Relaxed surfaces of WTi3Ge4Sb4 (P4mm)

Miller indices refer to the conventional cell with roughly a = 5.2 Å, c = 8.2 Å. A slab's termination, or an adsorbate's site, needn't be the most stable one. Unless it was free, the lattice is the bulk crystal's, which may come from another functional.

A (001) slab (8 Ge, 8 Sb, 6 Ti and 2 W atoms), relaxed in RPBE with the first 12 atoms held:
24
Lattice="5.2992 0 0 0 5.2992 0 0 0 29.3277" pbc="T T F"
Sb 0 0 6.127
Sb 2.65 2.65 6.218
Ti 2.65 0 7.252
Ti 0 2.65 7.252
Ge 1.323 1.323 9.311
Ge 3.976 1.323 9.311
Ge 1.323 3.976 9.311
Ge 3.976 3.976 9.311
W 0 0 11.289
Ti 2.65 2.65 11.341
Sb 2.65 0 12.467
Sb 0 2.65 12.467
Sb 0 0 14.387
Sb 2.65 2.65 14.402
Ti 2.65 0 15.517
Ti 0 2.65 15.517
Ge 1.326 1.326 17.535
Ge 3.973 1.326 17.535
Ge 1.326 3.973 17.535
Ge 3.973 3.973 17.535
W 0 0 19.448
Ti 2.65 2.65 19.673
Sb 2.65 0 20.718
Sb 0 2.65 20.718

A (001) slab with H added as an adsorbate (16 Ge, 1 H, 16 Sb, 12 Ti and 4 W atoms), relaxed in RPBE with the first 24 atoms held:
49
Lattice="5.2992 5.2992 0 -5.2992 5.2992 0 0 0 29.3277" pbc="T T F"
Sb 0 0 6.127
Sb 0 5.299 6.127
Sb -2.65 2.65 6.218
Sb 2.65 2.65 6.218
Ti 0 2.65 7.252
Ti -2.65 5.299 7.252
Ti 2.65 5.299 7.252
Ti 0 7.949 7.252
Ge -1.323 1.323 9.311
Ge 1.323 1.323 9.311
Ge -3.976 3.976 9.311
Ge -1.323 3.976 9.311
Ge 1.323 3.976 9.311
Ge 3.976 3.976 9.311
Ge -1.323 6.622 9.311
Ge 1.323 6.622 9.311
W 0 0 11.289
Ti -2.65 2.65 11.341
Ti 2.65 2.65 11.341
W 0 5.299 11.289
Sb 0 2.65 12.467
Sb -2.65 5.299 12.467
Sb 2.65 5.299 12.467
Sb 0 7.949 12.467
Sb 0 0 14.392
Sb -2.65 2.65 14.399
Sb 2.65 2.65 14.399
Sb 0 5.299 14.388
Ti 0 2.649 15.516
Ti -2.651 5.299 15.516
Ti 2.651 5.299 15.516
Ti 0 7.95 15.516
Ge -1.331 1.331 17.538
Ge 1.331 1.331 17.538
Ge -3.968 3.968 17.538
Ge -1.329 3.97 17.531
Ge 1.329 3.97 17.531
Ge 3.968 3.968 17.538
Ge -1.329 6.629 17.531
Ge 1.329 6.629 17.531
W 0 5.299 19.429
W 0 0 19.475
Ti -2.65 2.65 19.718
Ti 2.65 2.65 19.718
Sb 0 2.678 20.732
Sb -2.621 5.299 20.732
Sb 2.621 5.299 20.732
Sb 0 7.92 20.732
H 0 0 21.212

A (001) slab with H added as an adsorbate (16 Ge, 1 H, 16 Sb, 12 Ti and 4 W atoms), relaxed in RPBE with the first 24 atoms held:
49
Lattice="5.2992 5.2992 0 -5.2992 5.2992 0 0 0 29.3277" pbc="T T F"
Sb 0 2.65 6.126
Sb -2.65 5.299 6.126
Sb 2.65 5.299 6.126
Sb 0 7.949 6.126
Ti -2.65 2.65 7.171
Ti 2.65 2.65 7.171
W 0 0 7.394
W 0 5.299 7.394
Ge -1.326 1.326 9.308
Ge 1.326 1.326 9.308
Ge -3.973 3.973 9.308
Ge -1.326 3.973 9.308
Ge 1.326 3.973 9.308
Ge 3.973 3.973 9.308
Ge -1.326 6.625 9.308
Ge 1.326 6.625 9.308
Ti 0 2.65 11.326
Ti -2.65 5.299 11.326
Ti 2.65 5.299 11.326
Ti 0 7.949 11.326
Sb -2.65 2.65 12.446
Sb 2.65 2.65 12.446
Sb 0 0 12.467
Sb 0 5.299 12.467
Sb 0 2.65 14.376
Sb -2.649 5.299 14.376
Sb 2.649 5.299 14.376
Sb 0 7.948 14.376
W 0 0 15.53
Ti -2.65 2.65 15.515
Ti 2.65 2.65 15.515
W 0 5.299 15.537
Ge -1.319 1.319 17.527
Ge 1.319 1.319 17.527
Ge -3.98 3.98 17.527
Ge -1.318 3.982 17.529
Ge 1.318 3.982 17.529
Ge 3.98 3.98 17.527
Ge -1.318 6.617 17.529
Ge 1.318 6.617 17.529
Ti 0 2.687 19.58
Ti -2.612 5.299 19.58
Ti 2.612 5.299 19.58
Ti 0 7.911 19.58
Sb -2.65 2.65 20.577
Sb 2.65 2.65 20.577
Sb 0 0 20.716
Sb 0 5.299 20.882
H 0 0 22.441

A (001) slab with OH added as an adsorbate (16 Ge, 1 H, 1 O, 16 Sb, 12 Ti and 4 W atoms), relaxed in RPBE with the first 24 atoms held:
50
Lattice="5.2992 5.2992 0 -5.2992 5.2992 0 0 0 29.3277" pbc="T T F"
Sb 0 2.65 6.126
Sb -2.65 5.299 6.126
Sb 2.65 5.299 6.126
Sb 0 7.949 6.126
Ti -2.65 2.65 7.171
Ti 2.65 2.65 7.171
W 0 0 7.394
W 0 5.299 7.394
Ge -1.326 1.326 9.308
Ge 1.326 1.326 9.308
Ge -3.973 3.973 9.308
Ge -1.326 3.973 9.308
Ge 1.326 3.973 9.308
Ge 3.973 3.973 9.308
Ge -1.326 6.625 9.308
Ge 1.326 6.625 9.308
Ti 0 2.65 11.326
Ti -2.65 5.299 11.326
Ti 2.65 5.299 11.326
Ti 0 7.949 11.326
Sb -2.65 2.65 12.446
Sb 2.65 2.65 12.446
Sb 0 0 12.467
Sb 0 5.299 12.467
Sb 0.005 2.65 14.378
Sb -2.645 5.301 14.378
Sb 2.653 5.3 14.378
Sb 0.005 7.948 14.378
Ti -2.643 2.652 15.516
W -5.294 5.3 15.534
W 0.004 5.299 15.54
Ti -2.644 7.95 15.516
Ge -1.314 1.322 17.53
Ge -3.974 3.981 17.53
Ge -1.313 3.983 17.533
Ge 1.324 3.984 17.532
Ge -3.973 6.621 17.531
Ge -1.311 6.619 17.532
Ge 1.323 6.618 17.53
Ge -1.314 9.28 17.532
Ti 0.011 2.697 19.586
Ti -2.599 5.305 19.586
Ti 2.612 5.3 19.584
Ti 0.006 7.909 19.584
Sb -2.642 2.652 20.576
Sb -5.293 5.304 20.633
Sb -2.638 7.954 20.604
Sb 0.007 5.304 20.914
O 0.065 0.103 22.662
H -0.487 9.991 23.033

A (001) slab with OH added as an adsorbate (16 Ge, 1 H, 1 O, 16 Sb, 12 Ti and 4 W atoms), relaxed in RPBE with the first 24 atoms held:
50
Lattice="5.2992 5.2992 0 -5.2992 5.2992 0 0 0 29.3277" pbc="T T F"
Sb 0 0 6.127
Sb 0 5.299 6.127
Sb -2.65 2.65 6.218
Sb 2.65 2.65 6.218
Ti 0 2.65 7.252
Ti -2.65 5.299 7.252
Ti 2.65 5.299 7.252
Ti 0 7.949 7.252
Ge -1.323 1.323 9.311
Ge 1.323 1.323 9.311
Ge -3.976 3.976 9.311
Ge -1.323 3.976 9.311
Ge 1.323 3.976 9.311
Ge 3.976 3.976 9.311
Ge -1.323 6.622 9.311
Ge 1.323 6.622 9.311
W 0 0 11.289
Ti -2.65 2.65 11.341
Ti 2.65 2.65 11.341
W 0 5.299 11.289
Sb 0 2.65 12.467
Sb -2.65 5.299 12.467
Sb 2.65 5.299 12.467
Sb 0 7.949 12.467
Sb 0 0 14.38
Sb -2.649 2.651 14.401
Sb 0.001 5.299 14.38
Sb -2.649 7.947 14.401
Ti 0 2.65 15.517
Ti -2.649 5.299 15.511
Ti 2.65 5.3 15.506
Ti 0.001 7.949 15.517
Ge -1.324 1.325 17.54
Ge -3.969 3.971 17.539
Ge -1.33 3.971 17.54
Ge 1.325 3.975 17.539
Ge 3.975 3.975 17.539
Ge -3.969 6.627 17.539
Ge -1.329 6.627 17.539
Ge 1.325 6.624 17.54
W -5.265 5.299 19.457
W -0.033 5.299 19.458
Ti -2.651 2.685 19.649
Ti -2.65 7.913 19.645
Sb 2.651 5.301 20.623
Sb 0 2.65 20.768
Sb -2.649 5.3 20.77
Sb -0.001 7.948 20.769
O 2.662 5.395 22.65
H 2.693 4.49 23.006
